Relaxed structures from a DFT study of interstitial Co at the 30° Shockley partial in Si (Fd-3m)

They can include metastable forms and reference structures, such as a clean host or a free molecule. Learned potentials proposed many of the starting structures, and made any amorphous part.

The defect in the perfect supercell (CoSi576, charge +1, net moment 2 μB), relaxed in r2SCAN:
577
Lattice="20.0042 -18.8602 0 20.0042 18.8602 0 0 0 15.3993" pbc="T T T"
Si 20.004 -16.502 0.001
Si 22.227 -15.717 0
Si 15.559 -13.356 0
Si 22.226 -13.36 0
Si 17.782 -12.572 0.001
Si 24.449 -12.574 0
Si 11.114 -10.215 0
Si 17.781 -10.215 0
Si 24.446 -10.217 0
Si 13.336 -9.43 0
Si 20.004 -9.43 0
Si 26.67 -9.432 0.002
Si 13.336 -7.072 0
Si 20.003 -7.072 0
Si 26.663 -7.075 0.001
Si 8.892 -6.287 0
Si 15.559 -6.287 0
Si 22.225 -6.286 0
Si 28.884 -6.283 0.011
Si 8.892 -3.929 0
Si 15.559 -3.929 0
Si 22.226 -3.929 0
Si 28.893 -3.927 -0.001
Si 35.568 -3.923 0.008
Si 4.449 -3.142 0.001
Si 11.114 -3.144 0
Si 17.781 -3.144 0
Si 24.448 -3.143 0
Si 31.118 -3.144 0.012
Si 4.447 -0.785 0
Si 11.114 -0.786 0
Si 17.781 -0.786 0
Si 24.448 -0.785 0
Si 31.115 -0.784 -0.001
Si 37.786 -0.785 0.003
Si 0.003 0 0.001
Si 6.67 0.001 0
Si 13.336 -0.001 0
Si 20.004 -0.001 0
Si 26.67 0.002 0.001
Si 33.334 0.009 0.011
Si 6.668 2.358 0
Si 13.336 2.356 0
Si 20.004 2.357 0
Si 26.671 2.359 0
Si 33.34 2.367 0.001
Si 8.892 3.143 0
Si 15.559 3.14 0.001
Si 22.227 3.143 0
Si 28.894 3.144 0
Si 35.564 3.147 0.002
Si 8.89 5.501 0.001
Si 15.56 5.497 0.002
Si 22.228 5.5 0
Si 28.895 5.502 0
Si 11.114 6.284 0.001
Si 17.782 6.284 -0.001
Si 24.45 6.287 0
Si 31.117 6.288 0
Si 11.113 8.643 0.003
Si 17.785 8.643 -0.001
Si 24.451 8.644 0
Si 20.007 9.428 -0.001
Si 26.674 9.43 0
Si 13.331 11.781 0.008
Si 20.007 11.785 -0.001
Si 26.674 11.788 0
Si 15.585 12.555 0.046
Si 22.23 12.574 -0.002
Si 22.231 14.931 0.002
Si 18.894 -15.716 1.926
Si 18.893 -13.358 1.925
Si 25.56 -13.36 1.925
Si 14.448 -12.572 1.926
Si 21.115 -12.573 1.925
Si 14.447 -10.215 1.925
Si 21.114 -10.216 1.925
Si 27.782 -10.217 1.926
Si 10.003 -9.43 1.925
Si 16.67 -9.429 1.925
Si 23.337 -9.43 1.926
Si 10.003 -7.072 1.925
Si 16.67 -7.072 1.925
Si 23.335 -7.073 1.925
Si 30.006 -7.075 1.926
Si 12.225 -6.287 1.925
Si 18.892 -6.287 1.926
Si 25.557 -6.286 1.927
Si 32.225 -6.276 1.931
Si 5.559 -3.929 1.926
Si 12.225 -3.929 1.925
Si 18.892 -3.929 1.925
Si 25.56 -3.929 1.924
Si 32.222 -3.924 1.935
Si 7.781 -3.143 1.925
Si 14.448 -3.144 1.925
Si 21.115 -3.143 1.925
Si 27.782 -3.141 1.926
Si 34.44 -3.143 1.93
Si 1.113 -0.784 1.926
Si 7.78 -0.786 1.925
Si 14.447 -0.786 1.925
Si 21.115 -0.786 1.925
Si 27.781 -0.784 1.925
Si 34.454 -0.784 1.926
Si 3.336 0.001 1.925
Si 10.003 -0.001 1.925
Si 16.67 -0.001 1.925
Si 23.337 0 1.925
Si 30.004 0 1.926
Si 36.676 0.002 1.927
Si 3.334 2.358 1.925
Si 10.002 2.357 1.925
Si 16.671 2.356 1.926
Si 23.338 2.357 1.925
Si 30.006 2.358 1.924
Si 36.675 2.36 1.926
Si 5.557 3.143 1.925
Si 12.225 3.141 1.925
Si 18.892 3.142 1.924
Si 25.56 3.144 1.925
Si 32.227 3.147 1.927
Si 12.224 5.498 1.926
Si 18.894 5.5 1.924
Si 25.561 5.501 1.925
Si 32.229 5.504 1.925
Si 7.779 6.286 1.925
Si 14.446 6.284 1.924
Si 21.116 6.285 1.925
Si 27.784 6.287 1.925
Si 14.445 8.643 1.926
Si 21.118 8.643 1.925
Si 27.785 8.645 1.925
Si 10.001 9.428 1.927
Si 16.672 9.415 1.927
Si 23.34 9.43 1.925
Si 23.34 11.787 1.924
Si 18.908 12.577 1.927
Si 25.562 12.574 1.924
Si 18.894 14.933 1.926
Si 21.118 15.719 1.924
Si 16.696 11.77 1.965
Si 15.559 -13.358 3.85
Si 22.227 -13.359 3.85
Si 24.449 -12.574 3.85
Si 17.781 -10.215 3.85
Si 24.448 -10.216 3.85
Si 26.671 -7.074 3.85
Si 8.891 -6.286 3.85
Si 22.226 -3.929 3.849
Si 4.446 -3.143 3.849
Si 24.448 -3.143 3.85
Si 4.446 -0.785 3.85
Si 11.114 -0.786 3.85
Si 24.448 -0.786 3.85
Si 6.669 0 3.85
Si 13.336 -0.001 3.85
Si 20.004 0 3.85
Si 6.668 2.357 3.85
Si 20.004 2.357 3.85
Si 26.672 2.359 3.85
Si 33.341 2.359 3.85
Si 8.89 3.142 3.85
Si 15.558 3.142 3.85
Si 22.227 3.143 3.85
Si 28.894 3.144 3.85
Si 15.559 5.5 3.85
Si 22.228 5.5 3.85
Si 28.895 5.501 3.85
Si 24.45 6.287 3.85
Si 24.451 8.644 3.85
Si 26.673 9.43 3.85
Si 26.673 11.787 3.85
Si 22.227 14.931 3.85
Si 20.005 -16.501 3.85
Si 22.228 -15.716 3.85
Si 17.782 -12.573 3.85
Si 11.114 -10.215 3.85
Si 13.336 -9.43 3.85
Si 20.004 -9.43 3.85
Si 26.671 -9.431 3.85
Si 13.336 -7.072 3.85
Si 20.003 -7.073 3.85
Si 15.559 -6.287 3.85
Si 22.226 -6.287 3.851
Si 28.894 -6.286 3.851
Si 8.891 -3.929 3.85
Si 15.559 -3.929 3.85
Si 28.891 -3.929 3.851
Si 35.566 -3.927 3.851
Si 11.114 -3.143 3.85
Si 17.782 -3.144 3.85
Si 31.11 -3.138 3.857
Si 17.781 -0.786 3.85
Si 31.116 -0.782 3.851
Si 37.788 -0.783 3.851
Si 0.002 0.002 3.85
Si 26.67 0.001 3.851
Si 33.339 0.001 3.851
Si 13.336 2.357 3.85
Si 35.563 3.145 3.85
Si 8.889 5.499 3.85
Si 11.112 6.284 3.85
Si 17.782 6.282 3.85
Si 31.118 6.288 3.851
Si 11.112 8.641 3.851
Si 17.786 8.639 3.854
Si 13.333 9.428 3.851
Si 20.007 9.428 3.85
Si 13.335 11.784 3.851
Si 20.011 11.785 3.854
Si 15.553 12.578 3.86
Si 22.232 12.574 3.85
Si 17.783 15.72 3.851
Si 18.894 -15.715 5.775
Si 18.893 -13.358 5.775
Si 25.56 -13.36 5.775
Si 14.448 -12.573 5.775
Si 21.116 -12.573 5.775
Si 14.448 -10.215 5.775
Si 21.115 -10.216 5.775
Si 27.782 -10.217 5.775
Si 10.002 -9.429 5.775
Si 16.67 -9.43 5.775
Si 23.338 -9.43 5.775
Si 10.002 -7.072 5.775
Si 16.67 -7.073 5.775
Si 23.338 -7.073 5.775
Si 30.004 -7.074 5.775
Si 12.225 -6.286 5.775
Si 18.892 -6.287 5.775
Si 25.561 -6.286 5.775
Si 32.224 -6.285 5.775
Si 5.557 -3.929 5.775
Si 12.225 -3.929 5.775
Si 18.893 -3.93 5.775
Si 25.558 -3.929 5.775
Si 32.229 -3.929 5.775
Si 7.78 -3.143 5.775
Si 14.448 -3.144 5.775
Si 21.116 -3.143 5.775
Si 27.779 -3.142 5.775
Si 34.449 -3.139 5.775
Si 1.113 -0.785 5.775
Si 7.78 -0.786 5.775
Si 14.447 -0.786 5.775
Si 21.115 -0.786 5.775
Si 27.782 -0.785 5.775
Si 34.453 -0.783 5.775
Si 3.336 0.001 5.775
Si 10.002 0 5.775
Si 16.67 0 5.775
Si 23.337 0 5.775
Si 30.003 0.004 5.775
Si 36.675 0.003 5.775
Si 3.334 2.358 5.775
Si 10.002 2.357 5.775
Si 16.67 2.358 5.775
Si 23.338 2.358 5.775
Si 30.006 2.36 5.775
Si 36.675 2.36 5.775
Si 5.557 3.143 5.775
Si 12.224 3.142 5.775
Si 18.893 3.141 5.775
Si 25.56 3.144 5.775
Si 32.229 3.143 5.775
Si 12.224 5.499 5.775
Si 18.895 5.498 5.775
Si 25.561 5.501 5.775
Si 32.23 5.501 5.775
Si 7.779 6.286 5.775
Si 14.446 6.284 5.775
Si 21.117 6.285 5.775
Si 27.784 6.287 5.775
Si 14.447 8.642 5.775
Si 21.119 8.642 5.775
Si 27.784 8.644 5.775
Si 10 9.429 5.775
Si 16.67 9.426 5.775
Si 23.341 9.43 5.775
Si 16.677 11.783 5.775
Si 23.342 11.787 5.775
Si 18.896 12.575 5.775
Si 25.564 12.574 5.775
Si 18.895 14.932 5.775
Si 21.118 15.718 5.775
Si 20.005 -16.501 7.7
Si 22.228 -15.716 7.7
Si 15.559 -13.358 7.7
Si 22.227 -13.359 7.7
Si 17.782 -12.573 7.7
Si 24.449 -12.574 7.7
Si 11.114 -10.215 7.699
Si 17.781 -10.215 7.7
Si 24.448 -10.216 7.7
Si 13.336 -9.43 7.7
Si 20.004 -9.43 7.7
Si 26.671 -9.431 7.7
Si 13.336 -7.072 7.7
Si 20.003 -7.073 7.7
Si 26.671 -7.074 7.7
Si 8.891 -6.286 7.7
Si 15.559 -6.287 7.7
Si 22.226 -6.287 7.699
Si 28.894 -6.286 7.699
Si 8.891 -3.929 7.699
Si 15.559 -3.929 7.7
Si 22.226 -3.929 7.7
Si 28.891 -3.929 7.699
Si 35.566 -3.927 7.699
Si 4.447 -3.143 7.7
Si 11.114 -3.143 7.7
Si 17.782 -3.144 7.699
Si 24.449 -3.143 7.7
Si 31.11 -3.138 7.692
Si 4.446 -0.785 7.7
Si 11.114 -0.786 7.7
Si 17.781 -0.786 7.699
Si 24.448 -0.786 7.7
Si 31.116 -0.782 7.699
Si 37.788 -0.783 7.698
Si 0.002 0.002 7.699
Si 6.669 0 7.7
Si 13.336 -0.001 7.7
Si 20.004 0 7.7
Si 26.67 0.001 7.7
Si 33.339 0.001 7.699
Si 6.668 2.357 7.7
Si 13.336 2.357 7.7
Si 20.004 2.357 7.7
Si 26.672 2.359 7.7
Si 33.341 2.359 7.7
Si 8.89 3.142 7.7
Si 15.558 3.142 7.7
Si 22.227 3.143 7.7
Si 28.894 3.144 7.7
Si 35.563 3.145 7.7
Si 8.889 5.499 7.699
Si 15.559 5.5 7.7
Si 22.228 5.5 7.7
Si 28.895 5.502 7.7
Si 11.112 6.284 7.699
Si 17.782 6.282 7.699
Si 24.45 6.287 7.7
Si 31.118 6.288 7.699
Si 11.111 8.641 7.698
Si 17.786 8.639 7.696
Si 24.451 8.644 7.7
Si 13.333 9.428 7.699
Si 20.007 9.428 7.7
Si 26.673 9.43 7.7
Si 13.335 11.784 7.699
Si 20.011 11.785 7.695
Si 26.673 11.787 7.7
Si 15.553 12.578 7.689
Si 22.232 12.574 7.699
Si 22.228 14.931 7.7
Si 17.783 15.72 7.699
Si 18.894 -15.716 9.624
Si 18.893 -13.358 9.625
Si 25.56 -13.36 9.624
Si 14.448 -12.572 9.624
Si 21.115 -12.573 9.624
Si 14.447 -10.215 9.624
Si 21.114 -10.216 9.624
Si 27.782 -10.217 9.624
Si 10.003 -9.43 9.624
Si 16.67 -9.429 9.624
Si 23.337 -9.43 9.624
Si 10.003 -7.072 9.624
Si 16.67 -7.072 9.624
Si 23.335 -7.073 9.624
Si 30.006 -7.076 9.624
Si 12.225 -6.286 9.625
Si 18.892 -6.287 9.624
Si 25.557 -6.286 9.623
Si 32.225 -6.276 9.619
Si 5.559 -3.929 9.624
Si 12.225 -3.929 9.624
Si 18.892 -3.929 9.625
Si 25.56 -3.929 9.626
Si 32.222 -3.925 9.614
Si 7.781 -3.143 9.624
Si 14.448 -3.144 9.624
Si 21.115 -3.143 9.625
Si 27.782 -3.141 9.624
Si 34.44 -3.143 9.62
Si 1.113 -0.784 9.624
Si 7.78 -0.786 9.624
Si 14.447 -0.786 9.624
Si 21.115 -0.786 9.625
Si 27.781 -0.784 9.625
Si 34.455 -0.784 9.624
Si 3.336 0.001 9.624
Si 10.003 -0.001 9.625
Si 16.67 -0.001 9.624
Si 23.337 0 9.625
Si 30.004 0 9.624
Si 36.676 0.002 9.623
Si 3.334 2.358 9.624
Si 10.002 2.357 9.624
Si 16.671 2.356 9.624
Si 23.338 2.357 9.625
Si 30.006 2.359 9.626
Si 36.675 2.36 9.624
Si 5.557 3.143 9.625
Si 12.224 3.141 9.624
Si 18.892 3.142 9.625
Si 25.56 3.144 9.625
Si 32.227 3.147 9.623
Si 12.224 5.499 9.624
Si 18.894 5.5 9.625
Si 25.561 5.501 9.625
Si 32.229 5.504 9.624
Si 7.779 6.286 9.624
Si 14.446 6.284 9.626
Si 21.116 6.285 9.625
Si 27.784 6.287 9.625
Si 14.446 8.643 9.623
Si 21.118 8.643 9.624
Si 27.785 8.645 9.625
Si 10.001 9.428 9.623
Si 16.672 9.415 9.623
Si 23.34 9.43 9.625
Si 16.696 11.77 9.584
Si 23.34 11.787 9.625
Si 18.908 12.577 9.623
Si 25.562 12.574 9.625
Si 18.894 14.933 9.623
Si 21.118 15.719 9.625
Si 20.004 -16.502 11.549
Si 22.227 -15.717 11.549
Si 15.559 -13.356 11.549
Si 22.226 -13.36 11.549
Si 17.782 -12.572 11.549
Si 24.449 -12.574 11.549
Si 11.114 -10.215 11.549
Si 17.781 -10.215 11.549
Si 24.447 -10.217 11.549
Si 13.336 -9.43 11.549
Si 20.004 -9.43 11.549
Si 26.67 -9.432 11.548
Si 13.336 -7.072 11.549
Si 20.003 -7.072 11.549
Si 26.664 -7.075 11.549
Si 8.892 -6.286 11.549
Si 15.559 -6.287 11.549
Si 22.225 -6.286 11.549
Si 28.885 -6.283 11.539
Si 8.892 -3.929 11.549
Si 15.559 -3.929 11.549
Si 22.226 -3.929 11.55
Si 35.568 -3.923 11.542
Si 4.449 -3.142 11.549
Si 11.114 -3.144 11.549
Si 17.781 -3.144 11.549
Si 24.448 -3.143 11.549
Si 31.118 -3.144 11.538
Si 4.447 -0.785 11.549
Si 11.114 -0.786 11.549
Si 17.781 -0.786 11.549
Si 24.448 -0.785 11.55
Si 37.787 -0.785 11.547
Si 0.003 0 11.549
Si 6.67 0.001 11.549
Si 13.336 -0.001 11.549
Si 20.004 -0.001 11.55
Si 26.67 0.002 11.549
Si 33.334 0.009 11.539
Si 6.668 2.358 11.549
Si 13.336 2.356 11.549
Si 20.004 2.357 11.549
Si 26.671 2.359 11.55
Si 33.34 2.366 11.549
Si 8.891 3.143 11.549
Si 15.559 3.14 11.549
Si 22.227 3.143 11.55
Si 28.894 3.144 11.55
Si 35.564 3.147 11.548
Si 8.89 5.501 11.549
Si 15.56 5.497 11.548
Si 22.228 5.5 11.549
Si 28.895 5.502 11.55
Si 11.114 6.284 11.549
Si 24.45 6.286 11.55
Si 31.117 6.288 11.549
Si 11.112 8.643 11.547
Si 24.451 8.644 11.549
Si 26.674 9.43 11.549
Si 13.332 11.781 11.541
Si 26.674 11.787 11.549
Si 15.585 12.555 11.504
Si 22.231 14.931 11.548
Si 28.893 -3.927 11.551
Si 31.115 -0.785 11.551
Si 17.782 6.284 11.551
Si 17.785 8.643 11.551
Si 13.34 9.42 11.557
Si 20.007 9.428 11.551
Si 20.007 11.785 11.551
Si 22.23 12.575 11.551
Si 17.792 15.717 11.557
Si 18.896 -15.714 13.475
Si 18.893 -13.357 13.475
Si 25.559 -13.36 13.474
Si 14.448 -12.572 13.475
Si 21.116 -12.573 13.475
Si 14.448 -10.215 13.474
Si 21.114 -10.215 13.474
Si 27.776 -10.22 13.474
Si 10.003 -9.429 13.475
Si 16.67 -9.429 13.475
Si 23.337 -9.43 13.475
Si 10.003 -7.072 13.474
Si 16.67 -7.072 13.475
Si 23.335 -7.073 13.475
Si 29.959 -7.09 13.475
Si 12.225 -6.287 13.475
Si 18.892 -6.286 13.475
Si 25.557 -6.286 13.475
Si 32.176 -6.305 13.474
Si 5.559 -3.929 13.474
Si 12.225 -3.929 13.474
Si 18.892 -3.929 13.475
Si 25.558 -3.929 13.475
Si 32.22 -3.923 13.475
Si 7.781 -3.143 13.474
Si 14.448 -3.144 13.474
Si 21.115 -3.143 13.475
Si 27.781 -3.141 13.475
Si 34.452 -3.086 13.475
Si 1.114 -0.783 13.474
Si 7.78 -0.786 13.474
Si 14.447 -0.786 13.474
Si 21.115 -0.786 13.475
Si 27.781 -0.784 13.475
Si 34.452 -0.735 13.475
Si 3.337 0.002 13.474
Si 10.003 -0.001 13.474
Si 16.67 -0.001 13.475
Si 23.337 0 13.475
Si 30.003 0.002 13.475
Si 36.687 0.008 13.474
Si 3.334 2.358 13.474
Si 10.001 2.356 13.474
Si 16.67 2.356 13.474
Si 23.338 2.358 13.475
Si 30.005 2.36 13.475
Si 36.676 2.366 13.475
Si 5.557 3.143 13.474
Si 12.224 3.14 13.474
Si 18.893 3.141 13.475
Si 25.56 3.144 13.475
Si 32.227 3.147 13.475
Si 12.223 5.497 13.475
Si 18.895 5.499 13.475
Si 25.561 5.501 13.475
Si 32.229 5.504 13.475
Si 7.778 6.283 13.474
Si 14.447 6.274 13.474
Si 21.117 6.285 13.475
Si 27.784 6.287 13.475
Si 14.448 8.63 13.474
Si 21.119 8.642 13.475
Si 27.785 8.645 13.474
Si 9.998 9.415 13.475
Si 16.662 9.42 13.475
Si 23.341 9.43 13.474
Si 16.68 11.781 13.474
Si 23.341 11.787 13.474
Si 18.899 12.585 13.475
Si 25.563 12.574 13.474
Co 14.448 13.359 13.475
Si 18.907 14.936 13.475
Si 21.128 15.721 13.474
Si 13.34 9.421 15.392
Si 17.792 15.717 15.392
